Relaxed point defects in Na2HfNbSi2PO12 (Cc)

Each is one defect in a periodic cell, named by the atoms that it adds and removes. Nearby atoms may have rearranged, and its site needn't be the most stable one. Unless it was free, the lattice is the bulk crystal's, which may come from another functional.

One interstitial Hf atom (Hf5Na8Nb4O48P4Si8, charge +3, atomic moments summing to 0.9 μB), loosely relaxed in r2SCAN:
77
Lattice="0 -8.9553 0 -5.1449 0 7.4268 -10.2855 0 -7.3854" pbc="T T T"
Na -10.28 -2.302 -5.46
O -9.449 -7.829 -5.232
O -8.211 -5.262 -4.826
O -6.682 -3.222 -3.945
Si -10.199 -8.083 -3.794
P -5.66 -7.912 -3.792
O -11.741 -7.573 -3.846
O -12.033 -2.805 -3.693
Si -7.96 -4.181 -3.628
O -10.249 -0.751 -3.508
O -9.26 -3.238 -3.425
Na -12.951 -0.528 -3.344
Na -5.183 -4.596 -2.776
O -9.396 -7.349 -2.617
O -6.428 -7.746 -2.49
O -7.522 -4.993 -2.299
Nb -10.557 -2.28 -2.278
Na -12.437 -6.407 -1.865
O -3.182 -0.058 -1.74
Hf -7.994 -6.757 -1.397
O -11.988 -1.253 -1.412
Na -5.657 -0.566 -1.358
O -10.844 -3.926 -1.293
O -4.21 -6.04 -1.129
O -9.234 -1.687 -0.785
O -8.011 -8.494 -0.21
O -9.249 -5.781 -0.16
Na -7.76 -3.921 -0.175
P -0.596 -5.479 -0.116
O -1.541 -1.398 -0.094
Si -2.842 -0.458 -0.13
O -13.019 -8.179 -0.049
O -6.594 -6.118 0.041
Si -10.536 -4.83 0.04
O -5.227 -3.851 -0.043
O -14.246 -1.568 0.004
Si -12.789 -0.84 -0.044
O -14.573 -5.966 0.1
O -6.937 -1.764 0.096
Si -5.126 -5.511 0.155
P -8.265 -0.972 0.17
O -11.846 -5.723 0.32
O -4.221 -1.184 0.385
O -2.554 -8.078 0.704
O -1.355 -5.604 1.19
O -10.125 -3.794 1.211
O -11.904 -1.315 1.204
Nb -5.333 -2.473 1.322
Nb -13.176 -6.727 1.36
O -4.364 -5.786 1.5
O -8.792 -1.035 1.63
Na -7.979 -6.514 1.841
Hf -2.781 -6.727 2.195
O -6.749 -3.56 2.225
Hf -10.635 -2.248 2.284
O -11.685 -7.648 2.435
O -3.862 -3.062 2.441
O -6.083 -0.97 2.642
O -4.153 -7.988 3.072
Si -5.44 -8.711 3.605
O -9.563 -7.002 3.606
O -2.843 -5.087 3.65
Si -7.533 -3.602 3.641
O -8.97 -2.769 3.56
O -10.233 -0.442 3.644
O -6.933 -7.935 3.715
P -3.078 -3.598 3.701
Hf -8.026 -0.854 3.771
O -7.727 -5.094 4.114
O -6.915 -2.447 4.644
O -3.91 -3.165 4.891
O -5.116 -0.437 5.041
Nb -8.026 -6.764 5.162
Hf -5.317 -2.22 6.059
O -6.327 -6.446 6.257
O -5.751 -4.043 6.842
Na -5.225 -8.331 7.337

One interstitial Nb atom (Hf4Na8Nb5O48P4Si8, charge +5), loosely relaxed in r2SCAN:
77
Lattice="0 -8.9553 0 -5.1449 0 7.4268 -10.2855 0 -7.3854" pbc="T T T"
Na -10.413 -8.423 -7.195
Na -10.227 -2.509 -5.466
O -9.379 -7.757 -5.151
O -8.128 -5.162 -4.874
O -11.775 -7.603 -3.923
Si -10.218 -8.062 -3.767
P -5.702 -8.036 -3.756
O -6.612 -3.165 -3.812
O -12.016 -2.872 -3.704
O -5.314 -0.607 -3.741
Si -7.952 -4.127 -3.616
Na -5.358 -5.135 -3.464
O -10.259 -0.73 -3.496
O -9.244 -3.194 -3.406
Na -12.979 -0.57 -3.398
O -9.46 -7.332 -2.557
O -6.322 -7.65 -2.457
O -7.524 -4.988 -2.323
Nb -10.59 -2.248 -2.291
O -3.202 -8.883 -1.887
Na -12.368 -6.409 -1.894
Na -5.812 -1.899 -1.819
Hf -8.006 -6.726 -1.4
O -12.025 -1.229 -1.432
O -4.244 -5.93 -1.275
O -10.744 -3.801 -1.143
O -9.235 -1.551 -0.802
O -1.647 -1.332 -0.255
Si -2.943 -0.398 -0.244
O -7.967 -8.381 -0.133
O -9.233 -5.776 -0.137
Na -7.816 -3.899 -0.136
O -5.215 -3.731 -0.083
O -14.619 -6.123 0.024
O -6.59 -6.003 -0.009
O -0.313 -3.871 -0.037
Si -12.783 -0.849 -0.033
O -12.898 -8.177 0.061
Si -5.135 -5.408 0.064
P -0.502 -5.348 0.074
Si -10.51 -4.83 0.104
O -14.27 -1.461 0.082
O -7 -1.715 0.201
P -8.281 -0.857 0.15
O -11.855 -5.691 0.284
O -4.284 -1.147 0.347
O -2.634 -7.934 0.458
O -11.884 -1.442 1.17
O -1.298 -5.717 1.285
Nb -5.354 -2.448 1.332
Nb -13.149 -6.707 1.353
O -4.301 -5.692 1.361
O -10.08 -3.954 1.426
O -8.93 -0.868 1.613
Na -7.882 -6.392 1.777
Hf -2.855 -6.747 2.168
O -6.78 -3.589 2.19
Hf -10.627 -2.28 2.271
O -11.578 -7.555 2.459
O -3.972 -2.966 2.582
O -6.394 -0.928 2.805
O -4.236 -8.094 2.906
O -9.327 -7.513 3.547
O -2.946 -5.105 3.604
Nb -8.241 -0.452 3.558
Si -5.465 -8.723 3.66
Si -7.437 -3.594 3.673
O -8.679 -2.422 3.701
O -6.853 -7.774 3.808
P -3.096 -3.611 3.77
O -8.051 -5.131 3.938
O -6.508 -3.167 4.856
O -5.054 -0.477 5.029
O -3.763 -3.204 5.058
Nb -7.917 -6.582 5.239
Hf -5.281 -2.237 6.107
O -6.46 -5.913 6.208

One interstitial Nb atom (Hf4Na8Nb5O48P4Si8, charge +4, atomic moments summing to 0.9 μB), loosely relaxed in r2SCAN:
77
Lattice="0 -8.9553 0 -5.1449 0 7.4268 -10.2855 0 -7.3854" pbc="T T T"
Na -10.252 -2.484 -5.488
O -9.391 -7.774 -5.158
O -8.117 -5.189 -4.867
O -11.767 -7.577 -3.885
Si -10.219 -8.066 -3.766
O -6.607 -3.194 -3.799
O -5.283 -0.581 -3.75
P -5.688 -8.015 -3.75
O -12.029 -2.856 -3.699
Si -7.953 -4.138 -3.617
O -9.254 -3.203 -3.458
O -10.283 -0.734 -3.51
Na -12.973 -0.549 -3.352
Na -5.324 -5.097 -3.327
O -9.444 -7.348 -2.561
O -6.357 -7.652 -2.465
O -7.567 -4.989 -2.303
Nb -10.576 -2.263 -2.301
Na -12.368 -6.372 -1.91
O -3.213 -8.724 -1.82
Na -5.682 -1.931 -1.827
Hf -8 -6.746 -1.387
O -12.005 -1.263 -1.404
O -4.242 -5.889 -1.266
O -10.744 -3.861 -1.207
O -9.204 -1.593 -0.88
O -1.644 -1.287 -0.272
Si -2.938 -0.341 -0.231
O -8.008 -8.412 -0.138
O -9.25 -5.814 -0.131
Na -7.824 -3.914 -0.11
O -0.323 -3.869 -0.069
O -5.22 -3.717 -0.071
O -14.621 -6.116 0.05
O -6.586 -6.004 0.004
Si -12.782 -0.878 -0.011
Na -0.099 -8.406 0.132
O -12.912 -8.201 0.059
Si -5.132 -5.388 0.075
P -0.51 -5.346 0.081
Si -10.526 -4.858 0.07
O -6.981 -1.722 0.143
O -14.275 -1.483 0.073
P -8.293 -0.902 0.129
O -11.875 -5.712 0.256
O -4.265 -1.124 0.354
O -2.59 -7.929 0.549
O -11.891 -1.449 1.202
O -1.287 -5.67 1.319
Nb -5.372 -2.41 1.343
Nb -13.141 -6.728 1.361
O -4.298 -5.687 1.371
O -10.116 -3.958 1.366
O -8.946 -1 1.55
Na -7.893 -6.467 1.8
Hf -2.845 -6.725 2.192
O -6.761 -3.57 2.195
Hf -10.597 -2.311 2.284
O -11.583 -7.567 2.455
O -3.966 -2.953 2.573
O -6.333 -0.904 2.765
O -4.198 -8.067 2.94
Nb -8.228 -0.441 3.545
O -9.355 -7.435 3.591
O -2.945 -5.087 3.62
O -8.792 -2.54 3.621
Si -5.444 -8.713 3.653
Si -7.497 -3.59 3.654
O -6.808 -7.758 3.829
P -3.111 -3.591 3.764
O -8.013 -5.158 3.924
O -6.586 -3.084 4.835
O -3.792 -3.197 5.048
O -5.015 -0.472 5.021
Nb -7.928 -6.605 5.243
Hf -5.314 -2.224 6.083
O -6.466 -5.944 6.245

One interstitial Si atom (Hf4Na8Nb4O48P4Si9, charge +4), loosely relaxed in r2SCAN:
77
Lattice="0 -8.9553 0 -5.1449 0 7.4268 -10.2855 0 -7.3854" pbc="T T T"
Na -10.4 -8.505 -7.061
Na -10.259 -2.734 -5.498
O -9.436 -7.701 -5.079
O -8.174 -5.139 -4.926
O -6.638 -3.124 -3.89
P -5.595 -7.913 -3.835
Si -10.262 -8.052 -3.691
O -11.813 -7.547 -3.671
Si -7.926 -4.136 -3.664
O -12.009 -2.902 -3.727
O -10.3 -0.737 -3.519
O -9.236 -3.242 -3.38
Na -5.204 -4.786 -3.181
O -6.388 -7.917 -2.547
O -9.437 -7.382 -2.495
O -7.435 -5.05 -2.423
Nb -10.606 -2.261 -2.323
Na -12.518 -6.387 -1.775
Na -5.449 -0.705 -1.475
Hf -7.954 -6.74 -1.431
O -12.019 -1.225 -1.435
O -3.326 -8.334 -1.262
O -4.282 -5.769 -1.345
O -10.822 -3.806 -1.164
O -9.184 -1.597 -0.898
Na -7.719 -3.865 -0.37
O -1.702 -1.335 -0.379
O -7.855 -8.446 -0.265
O -9.2 -5.712 -0.204
O -0.491 -3.982 -0.129
O -5.146 -3.771 -0.072
O -6.563 -6.036 -0.008
P -0.636 -5.472 0.048
O -6.886 -1.769 -0.004
Si -12.799 -0.876 -0.035
P -8.163 -0.927 -0.016
Si -2.883 -0.342 0.034
O -12.997 -8.209 0.059
O -14.683 -6.154 0.052
Si -5.103 -5.433 0.056
Si -10.51 -4.811 0.087
O -14.268 -1.546 0.081
O -11.82 -5.725 0.33
O -4.252 -1.136 0.48
O -2.379 -8.339 1.204
O -11.837 -1.391 1.161
O -4.201 -5.811 1.275
O -1.376 -5.79 1.316
Nb -5.318 -2.518 1.324
Nb -13.178 -6.728 1.368
O -10.083 -3.872 1.371
O -8.764 -0.941 1.466
Na -8.021 -6.173 1.789
O -6.776 -3.672 2.05
Hf -10.598 -2.23 2.29
O -11.622 -7.661 2.395
Hf -2.899 -6.78 2.364
O -3.978 -3.019 2.631
O -6.383 -1.072 2.586
O -4.564 -7.905 3.036
Si -8.098 -0.794 3.017
O -8.529 -2.351 3.531
O -9.928 -0.366 3.489
Si -5.673 -8.867 3.616
O -9.587 -6.907 3.637
Si -7.356 -3.621 3.572
O -7.351 -8.352 3.744
O -2.984 -5.113 3.709
P -3.1 -3.612 3.822
O -7.941 -5.094 3.909
Na -2.804 -0.555 4.012
O -6.351 -3.151 4.668
O -5.128 -0.593 4.943
O -3.692 -3.167 5.128
Nb -8.107 -6.696 5.186
Hf -5.335 -2.294 6.097
O -6.573 -6.139 6.247

One interstitial Si atom (Hf4Na8Nb4O48P4Si9, charge +3, atomic moments summing to 0.9 μB), loosely relaxed in r2SCAN:
77
Lattice="0 -8.9553 0 -5.1449 0 7.4268 -10.2855 0 -7.3854" pbc="T T T"
Na -10.408 -8.47 -7.111
Na -10.281 -2.692 -5.508
O -9.446 -7.706 -5.086
O -8.161 -5.145 -4.908
O -6.631 -3.124 -3.889
P -5.603 -7.9 -3.85
Si -10.264 -8.045 -3.691
O -11.817 -7.552 -3.672
Si -7.92 -4.131 -3.657
O -12.01 -2.91 -3.712
O -10.298 -0.733 -3.514
O -9.233 -3.228 -3.397
Na -5.176 -4.79 -3.163
O -6.412 -7.91 -2.566
O -9.437 -7.371 -2.497
O -7.453 -5.029 -2.399
Nb -10.606 -2.265 -2.326
Na -12.525 -6.397 -1.772
Hf -7.942 -6.735 -1.423
O -4.369 -5.793 -1.38
O -12.015 -1.223 -1.436
Na -5.418 -0.647 -1.449
O -3.358 -8.454 -1.304
O -10.814 -3.815 -1.177
O -9.189 -1.608 -0.9
O -7.865 -8.458 -0.284
Na -7.693 -3.887 -0.326
O -1.665 -1.351 -0.322
O -9.202 -5.715 -0.193
O -0.465 -3.961 -0.097
O -5.178 -3.801 -0.058
O -12.992 -8.198 0.039
O -6.587 -6.057 0.027
Si -5.1 -5.479 0.023
P -0.627 -5.461 0.034
O -6.881 -1.772 -0.025
Si -12.791 -0.864 -0.036
P -8.16 -0.939 -0.024
Si -2.884 -0.354 0.008
O -14.653 -6.12 0.091
Si -10.506 -4.806 0.089
O -14.257 -1.531 0.086
O -11.818 -5.715 0.335
O -4.224 -1.182 0.506
O -2.391 -8.338 1.185
O -11.827 -1.378 1.159
O -4.226 -5.819 1.287
O -1.377 -5.789 1.303
Nb -5.315 -2.544 1.327
Nb -13.179 -6.725 1.373
O -10.082 -3.844 1.354
O -8.752 -0.949 1.46
Na -8.014 -6.129 1.849
O -6.799 -3.657 2.064
Hf -2.898 -6.783 2.335
Hf -10.596 -2.218 2.299
O -11.658 -7.683 2.386
O -6.368 -1.088 2.569
O -3.976 -3.037 2.656
O -4.552 -7.928 3.031
Si -8.088 -0.785 3.014
O -8.54 -2.321 3.534
O -9.953 -0.362 3.467
Si -5.67 -8.885 3.609
O -9.608 -6.903 3.585
Si -7.381 -3.602 3.591
O -7.34 -8.382 3.739
O -2.971 -5.129 3.718
P -3.103 -3.629 3.836
O -8.013 -5.021 3.923
Na -2.806 -0.562 3.993
O -6.354 -3.11 4.665
O -5.125 -0.588 4.951
O -3.687 -3.193 5.149
Nb -8.068 -6.718 5.181
Hf -5.334 -2.293 6.109
O -6.474 -6.103 6.218

One interstitial P atom (Hf4Na8Nb4O48P5Si8, charge +3), loosely relaxed in r2SCAN:
77
Lattice="0 -8.9553 0 -5.1449 0 7.4268 -10.2855 0 -7.3854" pbc="T T T"
Na -10.225 -2.363 -5.562
O -9.44 -7.759 -5.209
O -8.126 -5.192 -4.825
Si -10.176 -8.087 -3.793
O -11.708 -7.513 -3.757
O -6.635 -3.194 -3.814
O -12.089 -2.744 -3.81
O -10.323 -0.752 -3.671
O -5.502 -0.548 -3.732
P -5.761 -8.019 -3.626
Si -7.957 -4.102 -3.601
O -9.307 -3.202 -3.552
Na -12.965 -0.521 -3.401
O -9.388 -7.449 -2.57
O -6.514 -7.682 -2.366
Nb -10.502 -2.214 -2.343
O -7.715 -4.92 -2.236
Na -5.154 -2.096 -2.01
Na -12.676 -6.576 -1.759
O -11.91 -1.162 -1.46
O -3.033 -8.498 -1.413
Hf -8.048 -6.701 -1.37
O -10.749 -3.772 -1.232
O -9.02 -1.521 -1.182
O -4.109 -5.907 -1.042
O -8.143 -8.368 -0.053
O -9.356 -5.789 -0.121
Na -7.89 -3.907 -0.109
O -0.433 -3.922 -0.15
O -5.296 -3.711 -0.057
O -1.437 -1.258 -0.102
Na -15.335 -8.383 -0.01
O -12.919 -8.168 0.03
O -6.621 -6.029 0.05
P -0.619 -5.413 -0.023
Si -5.193 -5.345 0.002
O -6.899 -1.601 0.002
O -14.172 -1.515 -0.013
P -8.331 -0.891 0.038
Si -12.705 -0.84 -0.048
Si -2.75 -0.359 -0.043
O -14.691 -6.114 0.118
Si -10.616 -4.797 0.058
O -11.984 -5.648 0.197
O -4.056 -1.352 0.168
Nb -5.431 -2.099 1.147
O -2.661 -8.288 1.174
O -1.504 -5.689 1.185
O -11.825 -1.367 1.167
O -8.945 -1.312 1.332
Nb -13.121 -6.7 1.416
O -10.263 -3.916 1.359
O -4.62 -5.534 1.616
Na -8.041 -6.985 1.829
O -6.53 -3.737 2.306
Hf -2.726 -6.762 2.39
Hf -10.55 -2.182 2.358
O -5.64 -0.785 2.475
O -11.655 -7.466 2.554
O -4.14 -3.345 2.675
P -5.256 -4.706 2.879
O -4.194 -7.679 3.398
Na -10.323 -5.066 3.413
O -8.981 -2.845 3.603
Si -5.465 -8.613 3.721
O -6.809 -7.716 3.796
O -9.557 -7.239 3.805
O -2.779 -5.098 3.752
Si -7.622 -3.626 3.76
O -7.943 -5.212 3.887
P -3.013 -3.606 3.866
O -6.599 -3.022 4.798
O -5.074 -0.523 5.016
Nb -7.993 -6.801 5.12
O -3.698 -3.222 5.136
Hf -5.296 -2.243 6.094
O -6.456 -6.08 6.167

One interstitial P atom (Hf4Na8Nb4O48P5Si8, charge +2, atomic moments summing to 0.9 μB), loosely relaxed in r2SCAN:
77
Lattice="0 -8.9553 0 -5.1449 0 7.4268 -10.2855 0 -7.3854" pbc="T T T"
Na -10.289 -2.366 -5.561
O -9.408 -7.769 -5.202
O -8.124 -5.182 -4.843
Si -10.172 -8.097 -3.801
O -11.7 -7.522 -3.781
O -6.643 -3.169 -3.848
O -12.102 -2.772 -3.796
O -5.498 -0.528 -3.774
P -5.754 -8.001 -3.651
O -10.338 -0.761 -3.703
Si -7.953 -4.088 -3.619
O -9.317 -3.207 -3.564
Na -12.978 -0.556 -3.449
O -9.402 -7.454 -2.568
O -6.534 -7.678 -2.403
O -7.704 -4.922 -2.262
Nb -10.497 -2.205 -2.342
Na -5.256 -1.99 -1.956
Na -12.625 -6.617 -1.781
O -11.933 -1.15 -1.491
O -2.849 -8.47 -1.411
Hf -8.048 -6.706 -1.369
O -10.756 -3.76 -1.229
O -9.058 -1.495 -1.229
O -4.104 -5.985 -0.98
O -6.856 -1.537 -0.189
O -8.209 -8.366 -0.067
O -9.348 -5.768 -0.138
Na -7.821 -3.882 -0.104
O -0.413 -3.907 -0.105
Si -12.696 -0.831 -0.061
Na -15.385 -8.376 0.001
O -12.917 -8.159 0.019
O -6.627 -6.055 0.044
Si -5.194 -5.37 0.034
P -0.621 -5.396 -0.004
O -5.291 -3.751 -0.037
O -14.163 -1.504 0.009
O -4.149 -1.261 -0.032
O -1.452 -1.305 -0.042
P -8.261 -0.913 -0.023
Si -2.789 -0.411 -0.044
O -14.697 -6.109 0.147
Si -10.61 -4.786 0.055
O -11.976 -5.648 0.176
O -11.772 -1.343 1.129
O -2.677 -8.317 1.178
O -1.52 -5.692 1.19
Nb -5.414 -2.126 1.2
O -8.869 -1.402 1.266
Nb -13.117 -6.688 1.4
O -10.276 -3.932 1.375
O -4.646 -5.582 1.657
Na -8.035 -7.03 1.822
Hf -10.505 -2.171 2.337
Hf -2.751 -6.789 2.38
O -6.557 -3.82 2.355
O -11.629 -7.437 2.524
O -5.662 -0.764 2.512
O -4.149 -3.397 2.721
P -5.279 -4.741 2.928
O -4.169 -7.701 3.446
Na -10.321 -5.032 3.482
O -8.973 -2.809 3.608
Si -5.476 -8.606 3.734
O -6.785 -7.643 3.773
O -9.548 -7.234 3.815
O -2.763 -5.131 3.794
Si -7.626 -3.611 3.785
P -3.019 -3.641 3.898
O -8.003 -5.172 3.977
O -6.595 -3.004 4.817
Nb -7.974 -6.795 5.143
O -5.124 -0.489 5.066
O -3.697 -3.236 5.171
Hf -5.306 -2.224 6.118
O -6.432 -6.027 6.165

O in place of one Na atom (Hf4Na7Nb4O49P4Si8, charge +1, atomic moments summing to 1.8 μB), loosely relaxed in r2SCAN:
76
Lattice="0 -8.9553 0 -5.1449 0 7.4268 -10.2855 0 -7.3854" pbc="T T T"
Na -10.595 -2.504 -5.503
O -9.329 -7.721 -5.129
O -8.185 -5.122 -4.906
O -6.72 -3.158 -3.808
O -5.587 -0.537 -3.828
Si -10.173 -8.049 -3.749
P -5.72 -7.988 -3.694
O -11.638 -7.378 -3.705
Na -5.196 -5.046 -3.67
O -12.091 -2.829 -3.665
O -10.398 -0.728 -3.679
Na -12.847 -0.525 -3.661
Si -8.009 -4.104 -3.629
O -9.369 -3.208 -3.588
O -9.296 -7.552 -2.515
O -6.429 -7.629 -2.41
Nb -10.5 -2.228 -2.353
O -7.759 -4.961 -2.297
Na -5.26 -2.016 -1.892
Na -12.946 -6.535 -1.834
O -4.257 -5.692 -1.477
O -12.039 -1.186 -1.51
Hf -7.974 -6.732 -1.339
O -9.06 -1.414 -1.256
O -2.95 -8.239 -1.168
O -10.653 -3.71 -1.146
O -9.294 -5.787 -0.115
O -1.585 -1.403 -0.114
Si -12.551 -0.736 -0.065
O -8.054 -8.396 -0.017
O -12.728 -8.122 0.047
O -14.609 -6.107 0.008
O -6.534 -6.02 -0.007
Si -5.042 -5.416 -0.049
P -0.556 -5.426 0.005
O -0.342 -3.9 -0.05
O -6.928 -1.688 -0.036
P -8.281 -0.931 0.01
O -15.134 -0.198 -0.043
O -11.962 -5.627 0.14
Si -10.568 -4.822 0.09
Na -7.741 -3.972 0.053
O -5.204 -3.773 0.083
O -4.151 -1.293 0.102
O -14.309 -1.24 0.065
Si -2.849 -0.327 0.079
O -4.154 -5.994 1.141
O -11.98 -1.557 1.139
O -9.067 -1.339 1.232
O -1.296 -5.774 1.27
Nb -5.407 -2.259 1.345
Nb -13.149 -6.651 1.383
O -10.28 -3.994 1.443
O -2.582 -8.525 1.453
Na -7.777 -6.917 1.85
O -6.877 -3.243 2.217
Hf -2.8 -6.72 2.356
Hf -10.557 -2.239 2.378
O -5.604 -0.647 2.407
O -11.605 -7.352 2.527
O -3.992 -2.96 2.593
O -4.095 -7.698 3.614
O -2.983 -5.047 3.643
Si -7.697 -3.619 3.584
Si -5.411 -8.615 3.721
O -9.455 -7.345 3.736
O -7.866 -5.237 3.676
O -9.135 -2.915 3.704
P -3.164 -3.557 3.765
O -6.739 -7.705 3.881
O -6.817 -3.133 4.841
O -5.171 -0.684 4.96
Nb -7.956 -6.703 5.077
O -3.857 -3.237 5.087
Hf -5.503 -2.392 5.928
O -6.495 -5.886 6.182

O in place of one Na atom (Hf4Na7Nb4O49P4Si8, charge -1), loosely relaxed in r2SCAN:
76
Lattice="0 -8.9553 0 -5.1449 0 7.4268 -10.2855 0 -7.3854" pbc="T T T"
Na -10.133 -2.264 -5.539
O -9.337 -7.657 -5.039
O -8.104 -5.126 -4.934
O -6.675 -3.156 -3.795
O -5.463 -0.527 -3.761
Si -10.204 -8.02 -3.687
P -5.685 -7.981 -3.709
O -11.697 -7.405 -3.683
Si -7.974 -4.111 -3.654
O -9.321 -3.201 -3.563
O -12.081 -2.783 -3.623
O -10.35 -0.704 -3.646
O -6.442 -7.618 -2.448
O -9.374 -7.498 -2.427
O -7.732 -4.974 -2.316
Nb -10.53 -2.216 -2.327
Na -5.202 -2.121 -1.882
Na -13.039 -6.525 -1.85
O -4.286 -5.511 -1.57
O -11.926 -1.18 -1.428
Hf -7.951 -6.709 -1.331
O -10.661 -3.754 -1.165
O -9.04 -1.439 -1.214
O -3.356 -8.04 -1.079
O -1.389 -0.522 -0.692
O -9.23 -5.749 -0.074
Si -5.02 -5.336 -0.106
O -0.319 -3.944 -0.09
O -8.043 -8.385 -0.017
O -14.588 -6.14 -0.009
O -6.484 -6.017 -0.01
P -0.527 -5.432 0.019
O -6.899 -1.667 -0.038
O -14.187 -1.575 -0.013
O -4.13 -1.294 0.047
Si -12.74 -0.889 -0.024
P -8.258 -0.927 0.022
Si -2.891 -0.235 0.035
O -12.876 -8.22 0.088
O -11.9 -5.717 0.127
Si -10.553 -4.834 0.086
O -5.253 -3.715 0.072
Na -7.718 -3.951 0.179
O -1.555 -1.687 0.289
O -4.067 -5.888 1.044
O -11.868 -1.451 1.194
Nb -13.15 -6.734 1.349
O -1.222 -5.802 1.306
Nb -5.367 -2.175 1.346
O -8.981 -1.327 1.285
O -10.289 -3.975 1.426
O -2.669 -8.489 1.452
Na -7.666 -6.964 1.895
Hf -2.806 -6.684 2.319
O -6.779 -3.176 2.302
O -5.642 -0.509 2.302
Hf -10.519 -2.211 2.386
O -11.585 -7.439 2.486
O -3.945 -2.859 2.581
O -4.214 -7.514 3.546
O -2.936 -4.993 3.554
Si -5.375 -8.62 3.708
O -9.457 -7.255 3.697
O -7.716 -5.197 3.732
Na -10.274 -5.015 3.661
Si -7.581 -3.55 3.698
O -9.077 -2.941 3.702
Na -2.618 -0.525 3.748
P -3.159 -3.516 3.765
O -6.776 -7.862 4.078
O -4.812 -0.763 4.736
O -6.769 -2.983 4.949
Nb -7.977 -6.673 5.123
O -3.885 -3.316 5.07
Hf -5.341 -2.206 6.079
O -6.513 -5.963 6.242

O in place of one Na atom (Hf4Na7Nb4O49P4Si8, charge -3), loosely relaxed in r2SCAN:
76
Lattice="0 -8.9553 0 -5.1449 0 7.4268 -10.2855 0 -7.3854" pbc="T T T"
Na -9.955 -2.743 -5.635
O -9.386 -7.697 -5.046
O -8.202 -5.165 -4.939
O -6.723 -3.199 -3.897
P -5.72 -7.931 -3.8
O -5.424 -0.469 -3.805
Si -10.227 -8.033 -3.675
Si -7.994 -4.153 -3.665
O -11.713 -7.405 -3.642
O -10.374 -0.71 -3.585
O -9.336 -3.246 -3.539
O -12.114 -2.869 -3.518
O -6.503 -7.571 -2.554
O -9.378 -7.478 -2.44
O -7.732 -4.974 -2.311
Nb -10.574 -2.25 -2.346
Na -3.854 -1.227 -2.104
Na -13.093 -6.513 -1.883
O -4.277 -5.364 -1.595
O -3.85 -7.966 -1.463
O -11.919 -1.202 -1.386
Hf -7.941 -6.721 -1.333
O -10.666 -3.782 -1.151
O -9.017 -1.486 -1.232
O -1.844 -0.593 -1.152
O -0.288 -4.02 -0.201
O -8.058 -8.393 -0.056
O -6.461 -6.033 -0.054
O -9.229 -5.757 -0.068
Si -4.995 -5.331 -0.135
O -12.928 -8.232 0.034
O -14.65 -6.222 -0.016
P -0.581 -5.468 0.016
O -14.21 -1.599 -0.012
O -6.893 -1.646 0.002
Si -12.778 -0.91 -0.014
P -8.264 -0.941 0.002
Si -10.552 -4.839 0.109
Na -7.666 -3.923 0.093
O -11.913 -5.714 0.158
O -5.255 -3.746 0.165
O -3.951 -1.333 0.312
Si -2.389 -0.766 0.361
O -1.383 -1.938 0.786
O -4.038 -5.954 0.985
O -11.911 -1.427 1.228
O -2.412 -8.444 1.344
Nb -13.214 -6.772 1.312
Nb -5.362 -2.179 1.344
O -9.033 -1.305 1.251
O -1.197 -5.708 1.382
O -10.282 -3.958 1.429
Na -7.692 -6.846 1.913
Hf -2.789 -6.726 2.276
O -6.774 -3.185 2.312
O -11.695 -7.522 2.394
Hf -10.534 -2.195 2.409
O -5.699 -0.55 2.36
O -3.962 -2.865 2.644
O -4.187 -7.599 3.465
O -9.564 -7.117 3.511
O -7.823 -5.188 3.621
O -3.027 -5.033 3.591
Si -5.421 -8.626 3.73
Si -7.583 -3.583 3.683
O -9.041 -2.839 3.667
Na -10.224 -4.889 3.753
P -3.244 -3.547 3.836
Na -2.672 -0.564 3.838
O -6.793 -7.792 3.993
O -4.856 -0.703 4.825
O -6.802 -3.065 4.977
Nb -8.07 -6.717 5.122
O -3.959 -3.29 5.121
Hf -5.562 -2.092 6.219
O -6.618 -6.084 6.351

O in place of one Na atom (Hf4Na7Nb4O49P4Si8, charge -2, atomic moments summing to 0.9 μB), loosely relaxed in r2SCAN:
76
Lattice="0 -8.9553 0 -5.1449 0 7.4268 -10.2855 0 -7.3854" pbc="T T T"
Na -10.009 -2.529 -5.594
O -9.379 -7.73 -5.077
O -8.212 -5.186 -4.931
O -6.751 -3.203 -3.901
P -5.684 -7.938 -3.777
O -5.411 -0.479 -3.807
Si -10.202 -8.054 -3.692
Si -8.018 -4.162 -3.668
O -11.67 -7.383 -3.629
Na -5.136 -4.923 -3.614
O -9.367 -3.262 -3.551
O -10.385 -0.731 -3.616
O -12.142 -2.829 -3.529
Na -12.938 -0.519 -3.5
O -6.424 -7.576 -2.503
O -9.316 -7.533 -2.468
O -7.728 -4.985 -2.317
Nb -10.568 -2.258 -2.332
Na -3.981 -1.336 -2.081
Na -13.033 -6.496 -1.845
O -4.26 -5.499 -1.554
O -3.692 -8.095 -1.482
O -11.914 -1.2 -1.391
Hf -7.927 -6.74 -1.339
O -10.671 -3.79 -1.152
O -9.022 -1.497 -1.231
O -1.898 -0.335 -1.11
O -0.281 -3.995 -0.19
O -8.054 -8.409 -0.05
O -9.223 -5.771 -0.083
Si -4.995 -5.377 -0.098
O -12.905 -8.221 0.028
O -14.624 -6.202 -0.02
O -6.469 -6.046 -0.027
P -0.544 -5.454 0.008
Na -7.673 -3.931 0.01
O -6.907 -1.673 0.012
O -14.216 -1.568 -0.045
P -8.275 -0.952 0.011
Si -12.771 -0.893 -0.023
Si -10.544 -4.851 0.108
O -11.903 -5.723 0.167
O -5.236 -3.774 0.154
O -3.993 -1.337 0.257
Si -2.498 -0.687 0.374
O -1.407 -1.855 0.574
O -4.049 -5.982 1.036
O -11.937 -1.431 1.23
Nb -13.193 -6.772 1.328
O -1.214 -5.731 1.338
Nb -5.387 -2.205 1.335
O -9.046 -1.318 1.255
O -10.27 -3.969 1.426
O -2.477 -8.492 1.477
Na -7.765 -6.845 1.872
Hf -2.772 -6.7 2.332
O -6.781 -3.189 2.34
O -5.654 -0.549 2.332
O -11.676 -7.498 2.438
Hf -10.562 -2.213 2.4
O -3.969 -2.89 2.607
O -4.164 -7.578 3.526
O -9.517 -7.134 3.533
O -3.01 -5.021 3.613
Si -5.393 -8.615 3.691
O -7.795 -5.186 3.698
Si -7.615 -3.561 3.7
O -9.089 -2.886 3.677
P -3.247 -3.534 3.818
O -6.766 -7.771 3.942
O -4.898 -0.712 4.807
O -6.882 -2.974 5.001
Nb -7.984 -6.714 5.097
O -4.01 -3.288 5.085
Hf -5.5 -2.118 6.161
O -6.566 -6.051 6.295
